Relaxed structures from a DFT study of Al substituting for Co at the coincidence interface of Si-terminated CoSi2(111) with N-terminated WC-type TaN(0001)

They can include metastable forms and reference structures, such as a clean host or a free molecule. Learned potentials proposed many of the starting structures, and made any amorphous part.

A periodic cell (Co35N48Si70Ta36), relaxed in r2SCAN with the first 45 atoms held:
189
Lattice="9.3964 3.255 0 -7.5171 6.51 0 -0.7754 0.2275 25.0582" pbc="T T T"
Ta 1.243 6.477 20.294
Ta -1.62 7.061 20.345
Ta -4.402 7.584 20.32
Ta 0.317 9.251 20.282
Ta 0.34 1.654 20.4
Ta -2.516 2.176 20.389
Ta 5.021 3.206 20.403
Ta 2.19 3.766 20.399
Ta -0.641 4.386 20.411
Ta -3.502 4.877 20.402
Ta -6.312 5.417 20.385
Ta 4.037 5.917 20.4
N -1.221 1.073 21.616
N 5.325 4.849 21.649
N 1.466 8.096 21.562
N -2.223 3.815 21.657
N -5.101 4.271 21.656
N -0.349 6.086 21.668
N -5.903 7.038 21.727
N -1.121 8.677 21.718
N 3.455 2.626 21.77
N 0.604 3.313 21.799
N 2.375 5.402 21.755
N -3.159 6.54 21.75
Si 0.085 7.573 22.545
Si -4.241 7.507 22.83
Si 1.646 4.193 22.98
Si -0.588 0.895 23.198
Si -2.207 4.074 23.346
Si 5.314 4.475 23.313
Si 3.679 7.435 23.266
Co -2.213 6.383 23.612
Co -6.064 6.495 23.664
Co 6.92 2.899 23.793
Co 3.489 3.047 23.754
Co 1.75 6.306 23.801
Co -0.223 3.015 23.899
Co -4.011 3.235 24.411
Si -0.274 5.268 24.539
Si -4.089 5.486 24.519
Si 1.522 8.485 24.531
Si -2.158 1.924 24.7
Si 1.625 2.029 24.684
Si 3.479 5.184 24.723
Si -2.314 8.387 24.719
Si -5.26 5.992 0.993
Si -1.421 5.965 0.988
Si 2.295 5.965 1.037
Si 0.438 2.699 1.117
Si 4.169 2.715 1.101
Si 0.362 9.183 1.056
Si 5.998 5.829 1.444
Co -3.345 4.823 1.678
Co 0.404 4.876 1.796
Co 2.261 8.132 1.769
Co -1.454 1.563 1.9
Co 2.307 1.581 1.873
Co 4.096 4.825 1.947
Co -1.513 8.075 1.885
Si 0.42 0.488 2.645
Si -1.462 3.769 2.628
Si -3.375 6.949 2.649
Si 0.386 7.014 2.634
Si 4.107 7.051 2.602
Si 2.223 3.734 2.675
Si 6.019 3.69 2.705
Si -3.416 4.746 4.085
Si 0.333 4.756 4.142
Si 2.208 8.01 4.124
Si -1.536 1.473 4.207
Si 2.228 1.492 4.179
Si 4.072 4.714 4.226
Si -1.552 7.985 4.193
Co 0.346 0.386 4.946
Co -1.556 3.657 4.924
Co -3.435 6.868 4.947
Co 0.336 6.901 4.945
Co 4.083 6.911 4.876
Co 2.183 3.647 4.973
Co 5.957 3.648 4.979
Si 0.307 2.548 5.715
Si 4.066 2.531 5.72
Si -5.321 5.794 5.725
Si -1.551 5.803 5.728
Si 2.192 5.811 5.726
Si 5.957 5.822 5.711
Si 0.329 9.063 5.699
Si 4.024 6.819 7.13
Si 0.292 0.306 7.236
Si -1.589 3.553 7.217
Si 2.135 3.563 7.247
Si -3.483 6.796 7.233
Si 0.276 6.83 7.245
Si 5.886 3.577 7.252
Co 3.993 2.417 8.039
Co 0.273 2.46 8.034
Co 0.24 9.019 7.993
Co -5.376 5.649 8.074
Co -1.592 5.713 8.071
Co 2.172 5.743 8.089
Co 5.864 5.776 8.064
Si 4.015 4.547 8.686
Si -3.455 4.664 8.706
Si 2.13 1.334 8.837
Si -1.62 1.391 8.813
Si 0.265 4.593 8.834
Si -1.612 7.916 8.787
Si 2.042 7.931 8.768
Co 4.034 6.809 9.645
Si 0.298 2.352 10.295
Si 3.966 2.401 10.349
Si 5.945 5.58 10.312
Si -5.467 5.689 10.333
Si -1.633 5.68 10.312
Si 0.226 9.017 10.268
Si 1.967 5.524 10.375
Co 3.981 4.612 10.895
Co 2.058 7.794 11.053
Co -1.596 7.903 11.064
Co 2.083 1.191 11.199
Co -1.568 1.325 11.194
Co 0.152 4.396 11.258
Si -1.922 3.611 11.598
Si -3.455 6.68 11.589
Si 0.176 6.704 11.664
Si 2.225 3.336 12.011
Si 5.843 3.639 11.979
Si 3.574 6.532 12.119
Si -7.437 6.588 12.198
N -1.166 1.09 13.131
N -6.021 7.121 13.139
N 1.647 8.277 13.099
N -1.301 8.79 13.121
N 0.753 3.398 13.151
N -0.215 6.087 13.22
N 3.373 2.825 13.3
N -2.183 3.821 13.26
N -5.004 4.298 13.255
N 5.356 4.823 13.257
N 2.62 5.556 13.298
N -3.181 6.525 13.257
Ta 0.327 1.725 14.518
Ta -2.467 2.186 14.52
Ta -0.58 4.41 14.494
Ta -3.437 4.895 14.525
Ta -6.221 5.46 14.539
Ta 1.298 6.59 14.541
Ta -1.576 7.105 14.481
Ta -4.42 7.64 14.515
Ta 0.31 9.252 14.492
Ta 4.977 3.26 14.582
Ta 2.21 3.906 14.619
Ta 4.145 5.971 14.643
N -1.24 1.119 15.999
N 0.627 3.309 16.026
N -2.179 3.823 15.999
N -4.997 4.366 16.04
N -0.307 6.006 15.983
N -3.137 6.538 15.988
N -5.954 7.097 16.008
N 1.581 8.183 16.004
N -1.252 8.697 15.996
N 3.431 2.738 16.05
N 5.353 4.885 16.062
N 2.526 5.476 16.07
Ta -6.264 5.45 17.45
Ta 1.249 6.537 17.437
Ta -1.573 7.069 17.423
Ta -4.391 7.61 17.441
Ta 0.314 9.25 17.419
Ta 0.311 1.658 17.453
Ta -2.498 2.195 17.463
Ta 5.013 3.268 17.473
Ta 2.188 3.819 17.485
Ta -0.634 4.366 17.451
Ta -3.445 4.899 17.458
Ta 4.081 5.984 17.497
N 1.561 8.151 18.843
N -1.244 1.116 18.878
N 3.446 2.718 18.902
N 0.616 3.281 18.914
N -2.202 3.821 18.915
N -5.034 4.347 18.914
N 5.327 4.876 18.92
N 2.499 5.42 18.895
N -0.335 5.987 18.863
N -3.148 6.509 18.876
N -5.971 7.062 18.89
N -1.257 8.683 18.864

A slab (AlCo34N48Si70Ta36), relaxed in r2SCAN with the first 45 atoms held:
189
Lattice="9.3964 3.255 0 -7.5171 6.51 0 0 0 36.38" pbc="T T F"
Ta 7.834 2.741 13.385
Ta 1.243 6.477 13.397
Ta -1.62 7.061 13.447
Ta -4.402 7.584 13.423
Ta 0.34 1.654 13.502
Ta 5.021 3.206 13.506
Ta 2.19 3.766 13.502
Ta -0.641 4.386 13.514
Ta -3.502 4.877 13.504
Ta 6.88 5.431 13.491
Ta 4.037 5.917 13.502
Ta 3.084 8.672 13.487
N -1.221 1.073 14.719
N 1.466 8.096 14.665
N -2.223 3.815 14.759
N 5.325 4.849 14.752
N -0.349 6.086 14.77
N -5.903 7.038 14.83
N 4.295 7.526 14.759
N -1.121 8.677 14.821
N 3.455 2.626 14.873
N 0.604 3.313 14.901
N 2.375 5.402 14.858
N -3.159 6.54 14.853
Si 0.085 7.573 15.648
Si -4.241 7.507 15.932
Si 1.646 4.193 16.083
Si -0.588 0.895 16.301
Si -2.207 4.074 16.448
Si 5.314 4.475 16.415
Si 3.679 7.435 16.369
Co -2.213 6.383 16.715
Co -6.064 6.495 16.767
Co 6.92 2.899 16.895
Co 3.489 3.047 16.857
Co 1.75 6.306 16.904
Co -0.223 3.015 17.001
Co 5.385 6.49 17.513
Si -0.274 5.268 17.642
Si -4.089 5.486 17.621
Si 1.522 8.485 17.634
Si -2.158 1.924 17.802
Si 5.203 1.877 17.822
Si 1.625 2.029 17.787
Si 3.479 5.184 17.825
Al 1.859 2.171 5.401
N 1.564 0.639 6.378
N 3.332 2.676 6.38
N 0.684 3.189 6.383
N -1.25 1.095 6.527
N 6.193 2.166 6.493
N -2.164 3.779 6.516
N -5.039 4.384 6.511
N 5.269 4.849 6.514
N 2.486 5.397 6.527
N -0.306 5.92 6.497
N -3.171 6.519 6.526
N 1.57 8.18 6.489
Ta 7.772 2.697 7.552
Ta 4.939 3.231 7.585
Ta -0.6 4.299 7.591
Ta -3.437 4.851 7.582
Ta 6.838 5.411 7.583
Ta -6.273 5.477 7.578
Ta 4.064 5.999 7.582
Ta 1.245 6.544 7.553
Ta -1.557 7.019 7.557
Ta 0.24 1.609 7.661
Ta 2.188 3.849 7.663
Ta -4.362 7.551 7.655
N 6.246 2.169 9.129
N 3.436 2.71 9.132
N 0.604 3.258 9.137
N -0.338 5.96 9.132
N -5.973 7.042 9.128
N 1.55 8.129 9.124
N -2.214 3.796 9.155
N 8.116 4.346 9.155
N 5.311 4.88 9.154
N 2.497 5.424 9.157
N -3.148 6.492 9.154
N 4.368 7.583 9.15
Ta 7.815 2.712 10.535
Ta 1.234 6.503 10.539
Ta -1.586 7.047 10.548
Ta 3.112 1.078 10.558
Ta 0.296 1.63 10.574
Ta 4.999 3.252 10.563
Ta 2.178 3.791 10.575
Ta -0.65 4.339 10.571
Ta -3.468 4.872 10.576
Ta 6.872 5.428 10.578
Ta 4.057 5.958 10.578
Ta 3.114 8.67 10.553
N 1.539 0.533 12
N -1.256 1.104 11.99
N 6.248 2.165 11.974
N 3.44 2.708 12.005
N 0.612 3.267 12.023
N -2.213 3.808 12.028
N 5.31 4.865 12.023
N 2.49 5.402 11.995
N -0.341 5.97 11.977
N -3.157 6.495 11.992
N 4.349 7.584 12.018
N 1.551 8.131 11.95
Si 7.143 2.972 19.211
Si -5.998 6.291 19.153
Si -2.17 6.255 19.151
Si 1.557 6.272 19.193
Si -0.307 3.009 19.267
Si 3.427 3.015 19.25
Si 5.275 6.151 19.616
Co -4.085 5.135 19.864
Co 1.536 8.441 19.931
Co 1.572 1.898 20.028
Co 5.275 1.877 20.039
Co -0.327 5.189 19.954
Co 3.374 5.139 20.096
Co 7.209 5.131 20.058
Si -0.3 0.816 20.79
Si -2.178 4.095 20.786
Si 1.503 4.065 20.811
Si -4.1 7.289 20.787
Si -0.33 7.34 20.773
Si 3.385 7.365 20.786
Si 5.298 4.014 20.853
Si 1.545 1.902 22.331
Si 5.298 1.89 22.346
Si -4.089 5.155 22.262
Si -0.334 5.173 22.297
Si 1.539 8.424 22.284
Si 7.176 5.148 22.363
Si 3.407 5.157 22.38
Co -0.336 0.813 23.081
Co -2.214 4.079 23.073
Co 1.524 4.071 23.101
Co 5.287 4.065 23.126
Co -4.099 7.305 23.074
Co -0.325 7.334 23.066
Co 3.424 7.352 23.075
Si -2.208 6.242 23.835
Si 1.546 6.252 23.844
Si 5.298 6.252 23.843
Si -0.349 2.985 23.859
Si 3.406 2.971 23.864
Si 7.18 2.984 23.853
Si -5.979 6.245 23.858
Si -0.35 0.819 25.372
Si -2.203 4.066 25.388
Si 1.544 4.08 25.384
Si 5.282 4.061 25.417
Si -4.094 7.318 25.37
Si -0.335 7.33 25.375
Si 3.419 7.346 25.387
Co -2.216 6.244 26.139
Co 1.542 6.244 26.145
Co 5.3 6.245 26.141
Co -0.315 2.979 26.173
Co 3.395 2.963 26.179
Co 7.181 2.987 26.153
Co -5.984 6.268 26.169
Si 1.537 1.898 26.941
Si 5.309 1.901 26.923
Si -4.099 5.15 26.911
Si -0.343 5.165 26.917
Si 3.429 5.157 26.917
Si 7.173 5.164 26.918
Si 1.539 8.403 26.923
Si 7.167 2.984 28.444
Si -2.206 6.236 28.436
Si 5.3 6.244 28.445
Si 1.545 6.257 28.439
Si -0.296 2.982 28.455
Si 3.388 2.955 28.459
Si -5.992 6.295 28.457
Co -2.169 1.95 29.212
Co 5.274 1.918 29.218
Co -0.339 5.131 29.212
Co 3.436 5.096 29.212
Co -4.159 5.178 29.202
Co 1.568 8.427 29.217
Si -2.277 4.122 29.845
Si 5.368 4.103 29.848
Si 3.413 7.257 29.845
Si -0.449 0.757 29.876
Si 1.544 4.199 29.87
Si -3.993 7.263 29.866
Si -0.338 7.329 29.857

A slab (AlCo34N48Si70Ta36), relaxed in r2SCAN with the first 45 atoms held:
189
Lattice="9.3964 3.255 0 -7.5171 6.51 0 0 0 36.38" pbc="T T F"
Ta 7.834 2.741 13.385
Ta 1.243 6.477 13.397
Ta -1.62 7.061 13.447
Ta -4.402 7.584 13.423
Ta 0.34 1.654 13.502
Ta 5.021 3.206 13.506
Ta 2.19 3.766 13.502
Ta -0.641 4.386 13.514
Ta -3.502 4.877 13.504
Ta 6.88 5.431 13.491
Ta 4.037 5.917 13.502
Ta 3.084 8.672 13.487
N -1.221 1.073 14.719
N 1.466 8.096 14.665
N -2.223 3.815 14.759
N 5.325 4.849 14.752
N -0.349 6.086 14.77
N -5.903 7.038 14.83
N 4.295 7.526 14.759
N -1.121 8.677 14.821
N 3.455 2.626 14.873
N 0.604 3.313 14.901
N 2.375 5.402 14.858
N -3.159 6.54 14.853
Si 0.085 7.573 15.648
Si -4.241 7.507 15.932
Si 1.646 4.193 16.083
Si -0.588 0.895 16.301
Si -2.207 4.074 16.448
Si 5.314 4.475 16.415
Si 3.679 7.435 16.369
Co -2.213 6.383 16.715
Co -6.064 6.495 16.767
Co 6.92 2.899 16.895
Co 3.489 3.047 16.857
Co 1.75 6.306 16.904
Co -0.223 3.015 17.001
Co 5.385 6.49 17.513
Si -0.274 5.268 17.642
Si -4.089 5.486 17.621
Si 1.522 8.485 17.634
Si -2.158 1.924 17.802
Si 5.203 1.877 17.822
Si 1.625 2.029 17.787
Si 3.479 5.184 17.825
N 1.542 0.548 6.513
N 6.242 2.172 6.504
N 3.427 2.716 6.516
N 0.609 3.262 6.521
N -2.211 3.803 6.524
N 8.124 4.349 6.513
N 5.307 4.887 6.523
N 2.492 5.427 6.514
N -0.333 5.969 6.507
N -3.156 6.51 6.512
N 4.364 7.598 6.52
N 1.545 8.142 6.5
Ta 3.112 1.078 7.578
Ta 0.295 1.626 7.587
Ta 7.812 2.709 7.564
Ta 4.995 3.249 7.584
Ta 2.177 3.792 7.588
Ta -0.644 4.336 7.591
Ta -3.465 4.875 7.592
Ta 6.874 5.423 7.594
Ta 4.058 5.961 7.593
Ta 1.237 6.503 7.567
Ta -1.587 7.045 7.571
Ta 3.113 8.674 7.578
N 1.546 0.539 9.144
N 6.243 2.166 9.133
N 3.429 2.708 9.148
N 8.127 4.347 9.145
N 2.493 5.413 9.145
N -0.334 5.957 9.137
N -3.154 6.499 9.143
N 1.551 8.132 9.128
N 0.609 3.253 9.154
N -2.212 3.794 9.157
N 5.308 4.878 9.156
N 4.368 7.585 9.152
Ta 7.815 2.714 10.536
Ta 1.236 6.502 10.54
Ta -1.587 7.046 10.549
Ta 3.113 1.078 10.553
Ta 0.297 1.63 10.57
Ta 4.996 3.251 10.568
Ta 2.177 3.79 10.571
Ta -0.647 4.336 10.576
Ta -3.468 4.873 10.576
Ta 6.873 5.427 10.578
Ta 4.056 5.958 10.577
Ta 3.114 8.674 10.558
N 1.54 0.534 12.001
N -1.255 1.105 11.991
N 6.249 2.165 11.976
N 3.439 2.707 12.006
N 0.612 3.267 12.024
N -2.214 3.808 12.03
N 5.311 4.867 12.024
N 2.49 5.401 11.996
N -0.342 5.971 11.979
N -3.158 6.495 11.992
N 4.35 7.582 12.02
N 1.55 8.13 11.952
Si 7.146 2.964 19.211
Si -2.169 6.249 19.151
Si -5.998 6.282 19.156
Si 1.558 6.263 19.195
Si -0.306 3.002 19.269
Si 3.429 3.008 19.254
Si 5.278 6.141 19.614
Co -4.083 5.125 19.86
Co 1.538 8.431 19.93
Co 1.574 1.889 20.027
Co 5.278 1.869 20.039
Co -0.328 5.181 19.953
Co 3.377 5.131 20.097
Co 7.212 5.121 20.058
Si -0.298 0.806 20.785
Si -2.176 4.085 20.785
Si 1.504 4.056 20.805
Si -4.097 7.277 20.781
Si -0.328 7.331 20.772
Si 3.388 7.356 20.785
Si 5.3 4.005 20.854
Si 1.548 1.887 22.333
Si 5.301 1.876 22.346
Si -4.085 5.139 22.259
Si -0.33 5.157 22.298
Si 1.542 8.409 22.285
Si 3.412 5.142 22.381
Si 7.179 5.132 22.364
Co -0.332 0.798 23.076
Co 5.289 4.047 23.127
Co -2.209 4.063 23.072
Co 1.529 4.055 23.093
Co -4.096 7.288 23.068
Co -0.321 7.318 23.066
Co 3.427 7.339 23.074
Si -2.205 6.227 23.838
Si 1.55 6.235 23.848
Si 5.302 6.236 23.845
Si -0.345 2.969 23.868
Si 3.409 2.953 23.872
Si 7.185 2.967 23.856
Si -5.976 6.23 23.867
Si -0.342 0.801 25.368
Si -2.199 4.045 25.386
Si 5.286 4.041 25.417
Si 1.546 4.056 25.378
Si -4.092 7.301 25.365
Si -0.331 7.31 25.372
Si 3.424 7.329 25.387
Co -2.216 6.226 26.139
Co 1.546 6.218 26.146
Co 5.304 6.224 26.14
Co 3.395 2.942 26.184
Co -0.309 2.954 26.179
Co 7.191 2.968 26.153
Co -5.978 6.254 26.177
Si 5.311 1.88 26.926
Si -4.094 5.13 26.922
Si -0.337 5.141 26.923
Si 3.432 5.136 26.927
Si 7.177 5.142 26.928
Si 1.545 8.385 26.928
Si 1.542 1.879 26.99
Si -0.355 2.994 28.445
Si 3.457 2.969 28.45
Si 7.179 2.963 28.429
Si -5.985 6.193 28.447
Si -2.206 6.218 28.422
Si 1.548 6.229 28.425
Si 5.305 6.223 28.446
Co -2.188 1.911 29.228
Co 5.311 1.896 29.227
Co -4.128 5.146 29.219
Co -0.349 5.134 29.224
Co 3.439 5.101 29.227
Co 1.557 8.378 29.228
Si -2.26 4.086 29.844
Si 5.354 4.077 29.847
Si 3.423 7.253 29.846
Al 1.542 1.882 29.945
Si -0.334 7.307 29.857
Si -0.566 0.655 30.039
Si 1.54 4.323 30.035
Si -3.857 7.179 30.032

A slab (Co35N48Si70Ta36), relaxed in r2SCAN with the first 45 atoms held:
189
Lattice="9.3964 3.255 0 -7.5171 6.51 0 0 0 36.38" pbc="T T F"
Ta 7.834 2.741 13.385
Ta 1.243 6.477 13.397
Ta -1.62 7.061 13.447
Ta -4.402 7.584 13.423
Ta 0.34 1.654 13.502
Ta 5.021 3.206 13.506
Ta 2.19 3.766 13.502
Ta -0.641 4.386 13.514
Ta -3.502 4.877 13.504
Ta 6.88 5.431 13.491
Ta 4.037 5.917 13.502
Ta 3.084 8.672 13.487
N -1.221 1.073 14.719
N 1.466 8.096 14.665
N -2.223 3.815 14.759
N 5.325 4.849 14.752
N -0.349 6.086 14.77
N -5.903 7.038 14.83
N 4.295 7.526 14.759
N -1.121 8.677 14.821
N 3.455 2.626 14.873
N 0.604 3.313 14.901
N 2.375 5.402 14.858
N -3.159 6.54 14.853
Si 0.085 7.573 15.648
Si -4.241 7.507 15.932
Si 1.646 4.193 16.083
Si -0.588 0.895 16.301
Si -2.207 4.074 16.448
Si 5.314 4.475 16.415
Si 3.679 7.435 16.369
Co -2.213 6.383 16.715
Co -6.064 6.495 16.767
Co 6.92 2.899 16.895
Co 3.489 3.047 16.857
Co 1.75 6.306 16.904
Co -0.223 3.015 17.001
Co 5.385 6.49 17.513
Si -0.274 5.268 17.642
Si -4.089 5.486 17.621
Si 1.522 8.485 17.634
Si -2.158 1.924 17.802
Si 5.203 1.877 17.822
Si 1.625 2.029 17.787
Si 3.479 5.184 17.825
N 1.542 0.547 6.513
N 6.242 2.172 6.504
N 3.427 2.716 6.516
N 0.609 3.262 6.521
N -2.211 3.803 6.524
N 8.124 4.349 6.513
N 5.307 4.886 6.523
N 2.492 5.427 6.514
N -0.333 5.969 6.507
N -3.156 6.51 6.512
N 4.364 7.598 6.52
N 1.545 8.142 6.5
Ta 3.112 1.078 7.578
Ta 0.295 1.626 7.587
Ta 7.812 2.709 7.565
Ta 4.995 3.249 7.584
Ta 2.178 3.792 7.588
Ta -0.644 4.336 7.591
Ta -3.465 4.875 7.592
Ta 6.874 5.422 7.594
Ta 4.058 5.961 7.593
Ta 1.237 6.503 7.567
Ta -1.587 7.045 7.571
Ta 3.113 8.674 7.578
N 1.546 0.539 9.144
N 6.243 2.166 9.133
N 3.429 2.708 9.148
N 8.127 4.346 9.145
N 2.493 5.413 9.145
N -0.334 5.957 9.137
N -3.154 6.499 9.143
N 1.551 8.132 9.128
N 0.609 3.253 9.155
N -2.212 3.794 9.157
N 5.308 4.878 9.156
N 4.368 7.585 9.152
Ta 7.815 2.714 10.536
Ta 1.236 6.502 10.54
Ta -1.587 7.046 10.549
Ta 3.113 1.078 10.553
Ta 0.297 1.63 10.57
Ta 4.996 3.251 10.568
Ta 2.177 3.79 10.571
Ta -0.647 4.336 10.576
Ta -3.468 4.873 10.576
Ta 6.873 5.427 10.578
Ta 4.056 5.958 10.578
Ta 3.114 8.673 10.558
N 1.54 0.534 12.001
N -1.255 1.105 11.991
N 6.249 2.165 11.976
N 3.439 2.707 12.006
N 0.612 3.267 12.024
N -2.214 3.808 12.03
N 5.311 4.867 12.024
N 2.49 5.401 11.996
N -0.342 5.971 11.979
N -3.158 6.495 11.992
N 4.35 7.582 12.02
N 1.55 8.13 11.952
Si -2.169 6.254 19.15
Si 3.427 3.013 19.249
Si 7.142 2.971 19.21
Si -6 6.291 19.152
Si 1.558 6.273 19.192
Si -0.306 3.008 19.265
Si 5.274 6.149 19.615
Co -4.086 5.133 19.863
Co 1.533 8.441 19.932
Co 1.572 1.897 20.031
Co 5.275 1.874 20.04
Co -0.325 5.189 19.956
Co 3.374 5.138 20.095
Co 7.209 5.129 20.056
Si -0.301 0.815 20.794
Si -2.177 4.095 20.782
Si 1.504 4.063 20.814
Si -4.101 7.287 20.789
Si -0.33 7.339 20.778
Si 3.383 7.363 20.782
Si 5.298 4.012 20.851
Si 1.546 1.898 22.336
Si 5.298 1.887 22.346
Si -4.094 5.151 22.259
Si -0.335 5.168 22.3
Si 1.539 8.42 22.286
Si 3.409 5.148 22.377
Si 7.179 5.147 22.36
Co -0.337 0.81 23.085
Co -2.22 4.079 23.065
Co 1.525 4.068 23.105
Co 5.294 4.061 23.121
Co -4.098 7.297 23.076
Co -0.324 7.33 23.074
Co 3.423 7.342 23.068
Si -0.351 2.982 23.847
Si -5.981 6.239 23.845
Si -2.208 6.239 23.835
Si 1.546 6.246 23.844
Si 5.298 6.247 23.838
Si 3.408 2.964 23.851
Si 7.182 2.979 23.853
Si -0.339 0.811 25.391
Si -2.216 4.067 25.381
Si 1.54 4.064 25.402
Si 5.3 4.061 25.413
Si -4.095 7.32 25.386
Si -0.333 7.322 25.384
Si 3.421 7.325 25.382
Co -0.34 2.979 26.147
Co -5.975 6.237 26.145
Co -2.213 6.236 26.137
Co 1.544 6.237 26.145
Co 5.301 6.237 26.143
Co 3.417 2.975 26.152
Co 7.183 2.976 26.154
Si 1.54 1.892 26.938
Si 5.302 1.892 26.935
Si -0.335 5.148 26.929
Si 3.422 5.148 26.93
Si 7.181 5.148 26.929
Si -4.093 5.151 26.921
Si 1.547 8.403 26.934
Si -0.338 2.98 28.45
Si -5.976 6.236 28.449
Si -2.215 6.236 28.444
Si 1.544 6.235 28.448
Si 5.3 6.236 28.45
Si 3.419 2.979 28.452
Si 7.181 2.979 28.454
Co 1.54 1.893 29.225
Co 5.301 1.891 29.222
Co 3.423 5.148 29.217
Co 7.179 5.149 29.215
Co -4.094 5.15 29.206
Co -0.336 5.15 29.216
Co 1.544 8.402 29.221
Si -0.34 0.808 29.876
Si -2.215 4.065 29.865
Si 1.543 4.065 29.874
Si 5.301 4.062 29.872
Si -4.095 7.318 29.872
Si -0.336 7.318 29.874
Si 3.424 7.319 29.868
